Relaxed structures: Fm-3m InTe(110) on Fd-3m ScNi2(110)

4 cells of InTe(110) on 3 of ScNi2(110), with [1-10] along [1-1-2]; the film is strained by −4.5% and −4.5% in the plane and +5.0% along its normal. The learned potential PET-MAD placed the film on the substrate, for up to three pairs of terminations. DFT then relaxed up to 6 Å on each side of the interface, with the rest of the substrate held and the rest of the film rigid, and the same atoms of each slab alone.

The interface (24 In, 60 Ni, 30 Sc and 24 Te atoms), relaxed in r2SCAN+rVV10:
138
Lattice="4.835 6.8377 0 -9.67 6.8377 0 0 0 38.4" pbc="T T F"
Sc -2.415 3.288 7.191
Sc -4.831 5.26 7.192
Sc 0.004 5.26 7.192
Sc -7.25 10.126 7.191
Sc -2.415 10.126 7.191
Sc -4.831 12.097 7.192
Ni -8.464 7.693 7.392
Ni -6.046 7.69 7.395
Ni -3.629 7.693 7.392
Ni -1.211 7.69 7.395
Ni 1.206 7.693 7.392
Ni 3.624 7.69 7.395
Ni -0.001 2.69 8.193
Ni -7.254 5.856 8.194
Ni -2.419 5.856 8.194
Ni 2.416 5.856 8.194
Ni -4.837 9.528 8.193
Ni -0.001 9.528 8.193
Ni -6.044 4.276 9.5
Ni -3.627 4.272 9.501
Ni -1.209 4.276 9.5
Ni 1.208 4.272 9.501
Ni -6.044 11.114 9.5
Ni -3.627 11.11 9.501
Sc 0.005 0.018 9.593
Sc -4.83 6.856 9.593
Sc 0.005 6.856 9.593
Sc -7.248 8.53 9.592
Sc -2.413 8.53 9.592
Sc 2.423 8.53 9.592
Ni 0.001 2.577 10.704
Ni -7.252 5.971 10.702
Ni -2.417 5.971 10.702
Ni 2.418 5.971 10.702
Ni -4.834 9.415 10.704
Ni 0.001 9.415 10.704
Ni -1.209 0.855 11.913
Sc -2.417 3.419 11.913
Sc 2.418 3.419 11.913
Sc -4.835 5.128 11.913
Sc 0 5.128 11.913
Ni -8.461 7.692 11.913
Ni -6.044 7.692 11.913
Ni -3.626 7.692 11.913
Ni -1.209 7.692 11.913
Ni 1.209 7.692 11.913
Sc -2.418 10.257 11.913
Sc -4.835 11.966 11.913
Ni 0.009 2.591 13.102
Ni -7.241 5.965 13.102
Ni -2.41 5.983 13.112
Ni 2.407 5.989 13.115
Ni -4.853 9.399 13.106
Ni 0.004 9.4 13.124
Sc 0.009 0.074 14.237
Ni -3.624 4.278 14.316
Ni -1.209 4.267 14.312
Ni 1.201 4.299 14.332
Sc -4.826 6.801 14.338
Sc 2.403 8.52 14.319
Sc -7.232 8.563 14.339
Ni -6.057 11.13 14.296
Ni -3.624 11.09 14.281
Ni -1.204 11.092 14.322
Sc -0.012 6.844 14.354
Sc -2.436 8.578 14.351
Ni 0.04 2.588 15.5
Ni -7.265 5.893 15.493
Ni -2.392 5.954 15.513
Ni 2.395 6.004 15.535
Ni -4.872 9.421 15.507
Ni 0.026 9.461 15.545
Sc -4.837 12.07 16.543
Ni -6.083 7.618 16.605
Ni -8.451 7.652 16.629
Ni -3.644 7.678 16.588
Ni -1.189 0.876 16.657
Sc -2.376 3.336 16.689
Ni -1.2 7.741 16.651
Sc -0.026 5.211 16.846
Ni 1.193 7.731 16.793
Sc -7.218 10.262 16.832
Sc -4.851 5.236 16.934
Sc -2.521 10.087 16.997
Ni 0.13 2.616 17.909
Ni -7.394 5.799 17.878
Ni -2.439 6.043 17.903
Ni -4.95 9.257 17.899
Ni -0.031 9.586 17.944
Ni 2.544 5.928 17.967
In -7.229 8.154 19.031
In -0.397 7.248 19.134
Te -1.64 1.289 19.152
In -5.136 11.391 19.267
In -3.013 4.084 19.403
Te 1.111 4.392 19.438
Te -3.725 7.68 19.384
Te -1.376 11.148 19.54
In -0.229 2.591 21.819
In -2.641 9.382 21.809
In 2.303 6.145 21.93
In -4.976 6.183 21.874
Te -7.381 7.822 21.957
Te -0.137 7.888 21.992
Te -2.575 4.473 22.137
Te -4.911 11.231 22.053
Te -6.214 4.394 24.163
Te 1.044 4.403 24.209
Te -3.781 7.833 24.247
Te -1.355 1 24.27
In -6.225 9.518 24.319
In -3.778 2.734 24.376
In -8.58 6.149 24.37
In -1.298 6.205 24.365
In -0.147 2.716 26.473
In -4.982 6.135 26.473
In 2.271 6.135 26.473
In -2.564 9.554 26.473
Te -2.565 4.426 26.588
Te -7.4 7.845 26.588
Te -0.147 7.845 26.588
Te -4.982 11.264 26.588
Te -1.351 1.006 28.706
Te -6.186 4.424 28.706
Te 1.067 4.424 28.706
Te -3.768 7.843 28.706
In -3.763 2.722 29.158
In -8.598 6.14 29.158
In -1.345 6.14 29.158
In -6.18 9.559 29.158
In -0.137 2.708 30.914
In -4.972 6.127 30.914
In 2.281 6.127 30.914
In -2.554 9.546 30.914
Te -2.549 4.424 31.304
Te -7.384 7.843 31.304
Te -0.131 7.843 31.304
Te -4.966 11.262 31.304

The strained slab of Fm-3m InTe(110) alone (24 In and 24 Te atoms), relaxed in r2SCAN+rVV10:
48
Lattice="4.835 6.8377 0 -9.67 6.8377 0 0 0 25.6" pbc="T T F"
In -2.991 3.834 6.726
In -0.575 7.248 6.726
In -7.819 7.268 6.73
In -5.399 10.684 6.732
Te 0.993 4.343 7.386
Te -3.846 7.767 7.386
Te 3.412 7.764 7.385
Te -1.427 11.187 7.384
In -0.22 2.633 9.355
In -5.055 6.053 9.354
In 2.2 6.051 9.354
In -2.635 9.473 9.353
Te -2.579 4.428 9.756
Te -7.415 7.845 9.761
Te -0.16 7.845 9.755
Te -4.995 11.264 9.762
Te -1.377 0.993 11.847
Te -6.212 4.412 11.846
Te 1.038 4.414 11.847
Te -3.797 7.833 11.846
In -3.766 2.743 11.897
In -8.602 6.161 11.899
In -1.351 6.164 11.897
In -6.187 9.582 11.899
In -0.158 2.724 14.027
In -4.993 6.142 14.027
In 2.26 6.142 14.027
In -2.575 9.561 14.027
Te -2.576 4.433 14.142
Te -7.411 7.852 14.142
Te -0.158 7.852 14.142
Te -4.993 11.271 14.142
Te -1.361 1.013 16.26
Te -6.197 4.432 16.26
Te 1.056 4.432 16.26
Te -3.779 7.851 16.26
In -3.773 2.729 16.712
In -8.608 6.148 16.712
In -1.356 6.148 16.712
In -6.191 9.567 16.712
In -0.148 2.715 18.468
In -4.983 6.134 18.468
In 2.27 6.134 18.468
In -2.565 9.553 18.468
Te -2.559 4.432 18.858
Te -7.395 7.851 18.858
Te -0.142 7.851 18.858
Te -4.977 11.269 18.858

The interface (24 In, 60 Ni, 30 Sc and 24 Te atoms), relaxed in r2SCAN+rVV10:
138
Lattice="4.835 6.8377 0 -9.67 6.8377 0 0 0 38.4" pbc="T T F"
Ni -7.247 6.136 6.701
Ni -2.412 6.136 6.701
Ni 2.424 6.136 6.701
Sc -2.412 1.778 7.648
Sc -4.831 6.692 7.609
Sc 0.004 6.692 7.609
Sc -7.247 8.616 7.648
Sc -2.412 8.616 7.648
Sc -4.831 13.53 7.609
Ni -6.038 4.278 7.859
Ni -3.629 4.273 7.859
Ni -1.203 4.278 7.859
Ni 1.206 4.273 7.859
Ni -6.038 11.116 7.859
Ni -3.629 11.111 7.859
Ni 0.001 2.453 8.749
Ni -4.834 9.291 8.749
Ni 0.001 9.291 8.749
Ni -7.253 5.993 8.954
Ni -2.418 5.993 8.954
Ni 2.417 5.993 8.954
Ni -1.207 0.859 10.073
Sc -2.415 3.408 10.097
Sc -4.832 5.122 10.122
Sc 0.003 5.122 10.122
Ni -8.463 7.699 10.072
Ni -6.042 7.697 10.073
Ni -3.628 7.699 10.072
Ni -1.207 7.697 10.073
Ni 1.207 7.699 10.072
Sc -7.25 10.245 10.097
Sc -2.415 10.245 10.097
Sc -4.832 11.96 10.122
Ni 0.001 2.569 11.254
Ni -7.252 6.006 11.32
Ni -2.417 6.006 11.32
Ni 2.418 6.006 11.32
Ni -4.834 9.407 11.254
Ni 0.001 9.407 11.254
Sc 0 0 12.482
Sc -2.418 1.709 12.482
Ni -6.044 4.274 12.482
Ni -3.626 4.274 12.482
Ni -1.209 4.274 12.482
Ni 1.209 4.274 12.482
Sc -4.835 6.838 12.482
Sc 0 6.838 12.482
Sc -7.253 8.547 12.482
Sc -2.417 8.547 12.482
Ni -6.044 11.111 12.482
Ni -3.626 11.111 12.482
Ni 0.017 2.551 13.688
Ni -7.236 5.971 13.704
Ni -2.428 6.004 13.673
Ni 2.4 5.999 13.701
Ni -4.846 9.376 13.684
Ni -0.004 9.4 13.701
Sc -2.403 3.424 14.811
Sc -4.834 11.908 14.801
Ni -1.216 0.863 14.899
Sc 2.396 3.452 14.902
Sc -4.855 5.151 14.879
Sc 0.004 5.197 14.914
Ni -8.433 7.676 14.877
Ni -6.036 7.686 14.92
Ni -3.628 7.707 14.918
Ni -1.212 7.699 14.892
Ni 1.209 7.726 14.928
Sc -2.408 10.242 14.938
Ni -2.416 6.036 16.034
Ni 0.075 2.525 16.122
Ni -7.231 5.987 16.115
Ni 2.362 6.045 16.115
Ni -4.839 9.367 16.13
Ni -0.062 9.311 16.17
Ni -3.615 4.249 17.019
Ni -1.204 4.263 17.019
Sc -4.794 13.589 17.127
Ni -3.651 11.109 17.22
Ni -6.038 11.162 17.162
Sc -7.173 8.6 17.289
Ni -1.21 11.092 17.31
Sc -2.382 1.873 17.367
Ni 1.217 4.28 17.383
Sc -2.454 8.523 17.351
Sc -4.817 6.583 17.517
Sc 0.041 6.66 17.591
Ni -2.377 5.85 18.396
Ni -7.439 6.129 18.536
Ni 2.704 6.261 18.473
In -4.392 3.913 19.405
Te -0.626 4.144 19.434
Te -2.688 10.581 19.533
In 2.619 3.93 19.612
Te -6.093 7.784 19.933
Te 1.41 7.851 20.013
In -4.859 13.293 20.048
In -3.099 6.988 20.413
In 0.136 5.762 22.05
In -1.947 2.741 22.321
Te -4.216 4.675 22.348
In -4.285 9.714 22.313
Te 0.529 1.171 22.447
Te 2.893 4.603 22.47
In -6.807 6.134 22.466
Te -1.675 8.104 22.634
Te -5.524 7.941 24.633
Te 1.712 7.956 24.676
In 1.784 2.909 24.847
Te -0.709 4.522 24.784
In -3.031 6.353 24.768
In 4.176 6.36 24.804
Te -3.142 11.362 24.754
In -0.624 9.759 24.956
In -1.884 2.867 26.957
In -6.719 6.286 26.957
In 0.533 6.286 26.957
In -4.302 9.705 26.957
Te 0.533 1.158 27.072
Te -4.302 4.577 27.072
Te 2.951 4.577 27.072
Te -1.885 7.995 27.072
Te -0.67 4.575 29.189
Te -5.505 7.994 29.189
Te 1.747 7.994 29.189
Te -3.088 11.413 29.189
In 1.753 2.873 29.641
In -3.082 6.291 29.641
In 4.17 6.291 29.641
In -0.665 9.71 29.641
In -1.874 2.859 31.398
In -6.709 6.277 31.398
In 0.544 6.277 31.398
In -4.292 9.696 31.398
Te 0.549 1.156 31.788
Te -4.286 4.575 31.788
Te 2.967 4.575 31.788
Te -1.868 7.994 31.788

The interface (24 In, 60 Ni, 30 Sc and 24 Te atoms), relaxed in r2SCAN+rVV10:
138
Lattice="4.835 6.8377 0 -9.67 6.8377 0 0 0 38.4" pbc="T T F"
Ni 0.003 2.414 6.932
Ni -7.249 6.137 6.935
Ni -2.414 6.137 6.935
Ni 2.421 6.137 6.935
Ni -4.832 9.252 6.932
Ni 0.003 9.252 6.932
Sc -2.415 1.799 7.842
Sc -4.833 6.745 7.838
Sc 0.002 6.745 7.838
Sc -7.25 8.637 7.842
Sc -2.415 8.637 7.842
Sc -4.833 13.583 7.838
Ni -6.044 4.275 8.053
Ni -3.627 4.273 8.055
Ni -1.209 4.275 8.053
Ni 1.208 4.273 8.055
Ni -6.044 11.112 8.053
Ni -3.627 11.111 8.055
Ni 0 2.55 9.21
Ni -7.253 5.996 9.211
Ni -2.418 5.996 9.211
Ni 2.417 5.996 9.211
Ni -4.835 9.388 9.21
Ni 0 9.388 9.21
Sc -2.417 3.414 10.366
Sc -4.835 5.133 10.366
Sc 0 5.133 10.366
Ni -8.46 7.694 10.38
Ni -6.043 7.691 10.38
Ni -3.625 7.694 10.38
Ni -1.209 7.691 10.38
Ni 1.21 7.694 10.38
Ni 3.627 7.691 10.38
Sc -7.252 10.252 10.366
Sc -2.417 10.252 10.366
Sc -4.835 11.971 10.366
Ni 0 2.559 11.594
Ni -7.252 5.989 11.595
Ni -2.417 5.989 11.595
Ni 2.418 5.989 11.595
Ni -4.835 9.396 11.594
Ni 0 9.396 11.594
Sc 0 0.006 12.774
Ni -3.633 4.274 12.788
Ni -1.214 4.281 12.783
Ni 1.203 4.276 12.77
Sc -4.825 6.836 12.79
Sc -0.012 6.848 12.778
Sc -7.244 8.528 12.767
Sc -2.425 8.543 12.787
Sc 2.407 8.535 12.769
Ni -6.04 11.107 12.781
Ni -3.622 11.104 12.789
Ni -1.214 11.106 12.792
Ni -0.008 2.552 13.97
Ni -7.259 5.981 14.009
Ni -2.43 5.991 14.017
Ni 2.41 5.997 13.973
Ni -4.824 9.387 14.012
Ni -0.005 9.389 14.013
Sc -2.425 3.446 15.121
Sc 2.418 3.458 15.082
Sc -4.874 5.098 15.15
Sc -0.009 5.121 15.131
Sc -4.811 11.927 15.132
Ni -8.47 7.695 15.171
Ni -6.042 7.689 15.19
Ni -3.623 7.686 15.25
Ni -1.215 7.689 15.226
Ni 1.201 7.694 15.193
Ni 3.617 7.689 15.175
Sc -2.415 10.227 15.182
Ni -0.023 2.562 16.343
Ni 2.393 5.988 16.351
Ni -2.403 6.04 16.505
Ni -7.263 6.068 16.473
Ni -4.846 9.32 16.512
Ni -0.014 9.309 16.492
Ni -6.039 4.281 17.442
Ni 1.198 4.269 17.448
Sc -7.291 8.642 17.42
Sc -2.407 1.779 17.5
Ni -3.604 4.247 17.459
Ni -1.211 4.258 17.515
Sc -4.797 6.733 17.515
Ni -6.066 11.124 17.454
Ni -3.63 11.115 17.473
Sc -4.889 13.58 17.484
Sc -0.026 6.709 17.562
Sc -2.415 8.638 17.647
Te 0.018 2.515 19.037
Te 2.399 5.976 19.067
In -7.422 6.129 19.204
In 0.271 9.401 19.268
In -5.185 9.771 19.36
In -2.183 5.415 19.557
Te -2.304 10.25 20.198
Te -4.587 6.879 20.342
In 1.03 4.178 21.705
In 3.439 7.578 21.73
Te -3.182 3.312 22.091
Te -0.709 6.75 22.207
Te -8.101 6.847 22.325
Te -5.674 10.267 22.331
In -5.664 4.992 22.463
In -3.16 8.44 22.49
In -1.966 5.022 24.428
In 0.432 8.434 24.528
In -6.859 8.464 24.547
In -4.418 11.942 24.546
Te -4.43 6.729 24.588
Te -2.032 10.16 24.63
Te 0.39 3.281 24.65
Te 2.81 6.712 24.652
In -0.811 1.586 26.776
In -5.646 5.005 26.776
In 1.606 5.005 26.776
In -3.229 8.424 26.776
Te -3.229 3.296 26.891
Te -8.064 6.715 26.891
Te -0.811 6.715 26.891
Te -5.646 10.134 26.891
Te 0.403 3.295 29.009
Te -4.432 6.713 29.009
Te 2.82 6.713 29.009
Te -2.015 10.132 29.009
In -2.009 5.011 29.461
In -6.844 8.43 29.461
In 0.408 8.43 29.461
In -4.427 11.848 29.461
In -0.801 1.578 31.217
In -5.636 4.997 31.217
In 1.617 4.997 31.217
In -3.218 8.416 31.217
Te -3.213 3.294 31.607
Te -8.048 6.713 31.607
Te -0.795 6.713 31.607
Te -5.63 10.132 31.607
